Crystal record: RbCaClBr2 (Cmcm)

RbCaClBr2 was built from KCaClBr2 (Cmcm; itself a constructed crystal) by replacing K by Rb.

PBEsol: plane-wave DFT (GPAW), gave the structure
HSE06: hybrid DFT (VASP), at the PBEsol geometry
PET-MAD-S 1.6: machine-learned potential, relaxed for itself
TASK: meta-GGA DFT (VASP), at the PBEsol geometry

Computing times, on virtual CPUs of a shared Intel Xeon server
Method | k-points | One run
PBEsol (GPAW) | 6×6×3 | 6.5 min on 2 CPUs
TASK (VASP) | 6×6×3 | not given
PBE0 (VASP) | 4×4×2 | not given
HSE06 (VASP) | 4×4×2 | not given
PET-MAD-S 1.6 | n/a | under 1 s on 1 CPU
One run is the wall time to compute the 10-atom cell from scratch, at fixed geometry with those k-points, plus any analysis of its bands, orbitals and charges, which differs between methods.

The formation energy's elemental references include the Br2 molecule. TASK is a meta-GGA for band gaps, whose exchange depends strongly on the kinetic energy density, with LDA correlation.

Property | Method and value
Band gap (eV) | PBEsol gives 4.59, HSE06 gives 6.06, TASK gives 6.67
Formation energy (eV/atom) | PBEsol gives −2.178, PET-MAD-S 1.6 gives −2.429
Volume per atom (Å³) | PBEsol gives 31.30, PET-MAD-S 1.6 gives 32.47
Bulk modulus (GPa) | PBEsol gives 22, PET-MAD-S 1.6 gives 21
Harmonic-mean electron mass (m_e) | TASK gives 0.933
Harmonic-mean hole mass (m_e) | PBEsol gives 1.20, TASK gives 1.58

In PBEsol the gap is nearly direct; the valence edge is mainly Br p; the conduction edge is mainly Ca d.

At 0 K, PBEsol finds no imaginary vibration at the zone centre.

The crystal is orthorhombic (Cmcm). Its primitive cell in fractional coordinates:
a, b, c = 7.487, 7.487, 10.254 Å; α, β, γ = 90°, 90°, 147°
Cl 0.0619 0.9381 0.25
Cl 0.9381 0.0619 0.75
Rb 0.7346 0.2654 0.25
Rb 0.2654 0.7346 0.75
Ca 0 0 0
Ca 0 0 0.5
Br 0.6315 0.3685 0.5543
Br 0.3685 0.6315 0.4457
Br 0.3685 0.6315 0.0543
Br 0.6315 0.3685 0.9457

Rb has 6 Br at 3.45 to 3.50 and 2 Cl at 3.27 Å; Ca has 4 Br at 2.90 and 2 Cl at 2.71 Å.